Relaxed structures: P-31m SrSb2O6(11-20) on P42/mnm NiF2(101)

1 cell of SrSb2O6(11-20) on 2 of NiF2(101), with [0001] along [10-1]; the film is strained by +3.6% and +0.9% in the plane and −1.2% along its normal. The learned potential PET-MAD placed the film on the substrate, for up to three pairs of terminations. DFT then relaxed up to 6 Å on each side of the interface, with the rest of the substrate held and the rest of the film rigid, and the same atoms of each slab alone.

The interface (64 F, 32 Ni, 42 O, 14 Sb and 7 Sr atoms), relaxed in r2SCAN+rVV10:
159
Lattice="0 5.5389 0 -9.2369 0 0 0 0 51.84" pbc="T T F"
F -8.3 2.299 6.814
F -3.682 2.299 6.814
F -7.867 5.069 6.816
F -3.249 5.069 6.816
Ni -9.104 0.77 7.594
Ni -4.485 0.77 7.594
Ni -7.061 3.539 7.591
Ni -2.443 3.539 7.591
F -6.015 1.9 8.252
F -1.397 1.9 8.252
F -5.53 4.668 8.251
F -0.912 4.668 8.251
F -8.321 0.633 9.377
F -3.703 0.633 9.377
F -7.844 3.404 9.375
F -3.226 3.404 9.375
Ni -6.904 1.803 10.076
Ni -2.285 1.803 10.076
Ni -4.643 4.572 10.077
Ni -0.024 4.572 10.077
F -6.019 0.203 10.842
F -1.4 0.203 10.842
F -5.528 2.971 10.842
F -0.909 2.971 10.842
F -7.839 1.735 11.839
F -3.22 1.735 11.839
F -8.326 4.505 11.839
F -3.707 4.505 11.839
Ni -6.928 0.132 12.611
Ni -2.309 0.132 12.611
Ni -4.618 2.901 12.611
Ni 0 2.901 12.611
F -5.529 1.298 13.383
F -0.911 1.298 13.383
F -6.017 4.067 13.383
F -1.398 4.067 13.383
F -7.839 0.047 14.389
F -3.22 0.047 14.389
F -8.326 2.817 14.389
F -3.707 2.817 14.389
Ni -4.618 1.213 15.161
Ni 0 1.213 15.161
Ni -6.928 3.983 15.161
Ni -2.309 3.983 15.161
F -6.017 2.379 15.933
F -1.398 2.379 15.933
F -5.529 5.149 15.933
F -0.911 5.149 15.933
F -8.326 1.129 16.939
F -3.707 1.129 16.939
F -7.839 3.898 16.939
F -3.22 3.898 16.939
Ni -6.928 2.295 17.71
Ni -2.309 2.295 17.71
Ni -4.618 5.064 17.71
Ni 0 5.064 17.71
F -6.017 0.691 18.482
F -1.398 0.691 18.482
F -5.529 3.461 18.482
F -0.911 3.461 18.482
F -7.839 2.21 19.488
F -3.22 2.21 19.488
F -8.326 4.98 19.488
F -3.707 4.98 19.488
Ni -6.928 0.607 20.26
Ni -2.309 0.607 20.26
Ni -4.618 3.376 20.26
Ni 0 3.376 20.26
F -0.928 1.797 21.049
F -1.365 4.567 21.003
F -5.577 1.81 21.089
F -5.981 4.575 21.091
F -7.863 0.496 22.025
F -3.289 0.504 22.003
F -3.663 3.232 21.992
F -8.272 3.292 22.025
Ni -2.307 4.468 22.733
Ni -9.204 1.723 22.8
Ni -4.642 1.713 22.87
Ni -6.922 4.474 22.881
F -0.902 0.105 23.535
F -1.344 2.925 23.578
F -5.648 0.204 23.715
F -5.917 2.986 23.779
F -3.41 4.317 24.334
F -8.139 1.617 24.508
F -3.609 1.468 24.569
F -7.927 4.369 24.63
Ni -9.201 0.178 25.274
Ni -2.42 2.852 25.284
Ni -4.635 5.429 25.419
Ni -6.918 2.838 25.592
F -1.292 1.391 25.848
F -5.56 1.434 26.304
F -5.995 4.396 26.435
F -0.479 4.259 26.555
O -3.414 3.841 26.683
O -7.91 2.302 27.27
O -1.594 2.187 28.187
Sb -9.2 3.27 28.263
Sr -6.309 0.737 28.456
Sb -2.93 3.609 28.466
O -1.377 4.611 29.021
O -7.939 4.574 29.13
O -4.343 4.771 29.272
O -8.912 2.349 30.014
O -3.485 2.449 29.957
O -6.176 2.551 30.295
Sr -1.57 0.886 30.781
Sb -7.728 3.642 30.893
Sb -4.692 3.691 30.927
O -6.222 4.864 31.44
O -9.074 4.776 31.829
O -3.305 4.791 31.852
O -7.873 2.617 32.59
O -4.484 2.619 32.581
O -1.562 2.587 32.866
Sr -6.178 0.94 33.512
Sb -3.088 3.708 33.51
Sb -0.028 3.708 33.511
O -1.555 4.827 34.157
O -7.909 4.825 34.482
O -4.432 4.826 34.484
O -9.06 2.591 35.149
O -3.302 2.591 35.148
O -6.18 2.587 35.477
Sr -1.559 0.94 36.123
Sb -7.706 3.708 36.121
Sb -4.646 3.708 36.122
O -6.173 4.827 36.768
O -9.051 4.826 37.096
O -3.29 4.825 37.094
O -7.92 2.591 37.759
O -4.442 2.591 37.76
O -1.562 2.587 38.089
Sr -6.178 0.94 38.735
Sb -3.088 3.708 38.733
Sb -0.028 3.708 38.734
O -1.555 4.827 39.38
O -7.909 4.825 39.705
O -4.432 4.826 39.708
O -9.056 2.611 40.397
O -3.293 2.61 40.398
O -6.174 2.568 40.801
Sb -7.712 3.735 41.364
Sb -4.635 3.734 41.365
Sr -1.556 1.113 41.511
O -6.174 4.857 41.995
O -9.026 5.012 42.168
O -3.321 5.012 42.169
O -8.055 2.781 43.087
O -4.292 2.783 43.09
O -1.554 2.942 43.811
Sb -3.097 4.231 43.949
Sb -0.012 4.23 43.947
Sr -6.172 0.854 43.962
O -1.555 5.445 44.278
O -7.926 5 44.99
O -4.42 4.994 44.995

The strained slab of P-31m SrSb2O6(11-20) alone (42 O, 14 Sb and 7 Sr atoms), relaxed in r2SCAN+rVV10:
63
Lattice="0 5.5389 0 -9.2369 0 0 0 0 30.72" pbc="T T F"
O -7.942 2.333 6.522
O -4.399 2.335 6.521
O -1.553 1.874 7.338
Sr -6.17 0.948 7.571
Sb -3.093 3.114 7.56
Sb -0.012 3.114 7.561
O -1.552 4.399 7.616
O -8.079 4.594 8.381
O -4.263 4.594 8.381
O -9.003 2.377 9.355
O -3.339 2.377 9.355
O -6.171 2.564 9.486
Sr -1.553 0.723 9.927
Sb -7.702 3.683 10.117
Sb -4.64 3.684 10.118
O -6.171 4.888 10.599
O -9.056 4.796 11.063
O -3.285 4.796 11.062
O -7.828 2.657 11.812
O -4.516 2.659 11.812
O -1.555 2.582 12.086
Sr -6.171 0.935 12.732
Sb -3.081 3.703 12.73
Sb -0.021 3.704 12.731
O -1.548 4.822 13.377
O -7.902 4.82 13.703
O -4.426 4.821 13.705
O -9.054 2.586 14.369
O -3.295 2.586 14.368
O -6.174 2.582 14.697
Sr -1.553 0.935 15.344
Sb -7.7 3.703 15.341
Sb -4.64 3.704 15.342
O -6.167 4.822 15.989
O -9.044 4.821 16.316
O -3.284 4.82 16.314
O -7.914 2.586 16.979
O -4.435 2.586 16.98
O -1.555 2.582 17.309
Sr -6.171 0.935 17.955
Sb -3.081 3.703 17.953
Sb -0.021 3.704 17.954
O -1.548 4.822 18.6
O -7.902 4.82 18.925
O -4.426 4.821 18.928
O -9.049 2.606 19.617
O -3.287 2.605 19.618
O -6.167 2.563 20.021
Sb -7.705 3.73 20.584
Sb -4.628 3.729 20.585
Sr -1.55 1.107 20.731
O -6.167 4.852 21.216
O -9.019 5.007 21.388
O -3.315 5.007 21.389
O -8.048 2.776 22.307
O -4.286 2.778 22.31
O -1.548 2.937 23.031
Sr -6.165 0.849 23.183
Sb -3.091 4.226 23.169
Sb -0.005 4.225 23.168
O -1.548 5.44 23.498
O -7.919 4.995 24.21
O -4.414 4.989 24.216
